Relaxed structures from a DFT study of the aqueous cleavage of the Si-O bond of SiF3-OB(OH)2 (a cluster model of borosilicate glass) by acid hydrolysis with H3O⁺; 3 further explicit waters

They can include metastable forms and fragments. Learned potentials proposed many of the starting structures.

The reactants' complex (1 B, 3 F, 11 H, 7 O and 1 Si atoms, charge +1, singlet), relaxed in B3LYP-D4 in a continuum of water:
23
pbc="F F F"
O 0.726 -1.877 1.452
B -0.201 -1.62 0.486
O -1.515 -1.428 0.804
O 0.182 -1.532 -0.836
Si -0.26 -1.174 -2.317
F -1.048 0.188 -2.475
F -1.246 -2.291 -2.874
F 0.977 -1.184 -3.301
O 1.494 1.039 -1.41
O 0.156 1.94 0.621
O -2.29 1.248 0.316
O 0.88 0.703 2.756
H 1.618 -2.035 1.103
H -1.714 -1.543 1.747
H 2.37 0.7 -1.166
H 1.666 1.726 -2.074
H 0.947 -0.24 2.507
H 0.699 1.592 -0.167
H 0.472 1.46 1.471
H -0.832 1.689 0.467
H -2.62 1.413 -0.582
H 1.761 0.952 3.078
H -2.222 0.273 0.394

The products' complex (1 B, 3 F, 11 H, 7 O and 1 Si atoms, charge +1, singlet), relaxed in B3LYP-D4 in a continuum of water:
23
pbc="F F F"
O -2.449 -2.219 1.432
B -1.292 -1.893 0.779
O -1.351 -1.714 -0.595
O -0.119 -1.755 1.451
Si -0.293 1.842 1.636
F -1.647 1.1 1.27
F 0.265 1.209 2.975
F -0.703 3.336 1.984
O 2.119 -0.763 0.095
O 0.62 -0.772 -1.976
O 0.82 1.741 0.506
O 0.29 1.832 -2.083
H -2.331 -2.333 2.387
H -2.234 -1.833 -0.979
H 1.336 -0.811 -1.245
H 3.05 -1.03 0.148
H 0.67 -1.513 0.92
H 0.455 0.212 -2.129
H -0.208 -1.144 -1.52
H 2.066 0.17 0.379
H 0.621 1.853 -0.471
H -0.596 2.157 -2.32
H 0.913 2.327 -2.642

An intermediate (1 B, 3 F, 11 H, 7 O and 1 Si atoms, charge +1, singlet), relaxed in B3LYP-D4 in a continuum of water:
23
pbc="F F F"
O 2.34 0.577 0.662
B 1.279 0.798 1.515
O 1.484 1.336 2.747
O 0.063 0.434 1.007
Si -1.53 0.383 1.352
F -1.406 1.049 2.876
F -2.484 1.578 0.831
F -2.168 -0.985 1.928
O 1.477 -0.478 -1.588
O -0.537 1.052 -2.255
O -0.08 -2.412 -0.772
O -1.814 -0.384 -0.357
H 3.218 0.823 0.99
H 0.656 1.439 3.247
H 0.957 -1.294 -1.279
H 0.767 0.179 -1.9
H 1.91 -0.078 -0.769
H -0.825 0.991 -3.181
H -0.438 2.001 -2.072
H -0.286 -3.104 -1.423
H 0.214 -2.881 0.027
H -1.493 0.202 -1.098
H -1.303 -1.23 -0.488

An intermediate (1 B, 3 F, 11 H, 7 O and 1 Si atoms, charge +1, singlet), relaxed in B3LYP-D4 in a continuum of water:
23
pbc="F F F"
O 1.026 -2.57 -0.241
B -0.142 -1.921 -0.643
O -1.216 -2.695 -0.992
O -0.097 -0.575 -0.652
Si -1.23 0.682 -0.762
F -0.769 1.199 -2.274
F -2.495 -0.245 -1.36
F -1.767 0.562 0.809
O 2.71 -1.228 1.087
O -2.411 2.237 -0.829
O 0.041 1.897 -0.084
O 1.444 0.864 1.934
H 0.985 -3.538 -0.205
H -1.971 -2.14 -1.256
H 2.046 -1.805 0.534
H 3.433 -0.943 0.497
H 2.223 -0.39 1.42
H -3.164 2.23 -0.212
H -2.757 2.481 -1.705
H 0.663 2.251 -0.742
H 0.583 1.554 0.687
H 2.042 1.503 2.36
H 0.82 0.593 2.631

An intermediate (1 B, 3 F, 11 H, 7 O and 1 Si atoms, charge +1, singlet), relaxed in B3LYP-D4 in a continuum of water:
23
pbc="F F F"
O 1.114 -0.693 2.842
B 0.246 -1.094 1.885
O -0.564 -2.18 2.059
O 0.15 -0.45 0.647
Si -1.198 -0.458 -0.657
F 0.015 -0.569 -1.773
F -2.379 -0.597 -1.806
F -2.293 -0.26 0.571
O 2.103 0.986 0.177
O -1.088 1.349 -0.793
O -1.227 -2.308 -0.442
O 0.971 2.502 -1.82
H 1.626 0.106 2.639
H -0.48 -2.646 2.905
H 1.003 0.178 0.417
H -0.301 1.824 -1.235
H 2.861 0.454 -0.115
H -1.445 1.898 -0.074
H 1.88 1.582 -0.577
H -1.995 -2.768 -0.825
H -1.117 -2.606 0.502
H 0.974 3.473 -1.776
H 1.146 2.278 -2.75

An intermediate (1 B, 3 F, 11 H, 7 O and 1 Si atoms, charge +1, singlet), relaxed in B3LYP-D4 in a continuum of water:
23
pbc="F F F"
O -2.066 2.093 0.183
B -1.475 1.256 -0.71
O -1.869 1.166 -2.001
O -0.417 0.476 -0.211
Si 0.971 -0.619 -1.044
F -0.101 -0.842 -2.301
F 2.208 -1.37 -1.844
F 1.917 -0.091 0.203
O -0.127 0.608 2.417
O 1.416 1.026 -1.926
O 0.354 -1.958 2.305
O 0.433 -1.987 -0.148
H -2.808 2.594 -0.19
H -1.386 0.479 -2.495
H -0.922 0.929 2.876
H 0.606 1.162 2.737
H 0.139 -0.992 2.507
H 2.16 1.532 -1.554
H 1.534 0.998 -2.892
H -0.379 -2.505 2.643
H -0.287 0.581 0.782
H 0.376 -2.024 1.214
H -0.276 -2.512 -0.548
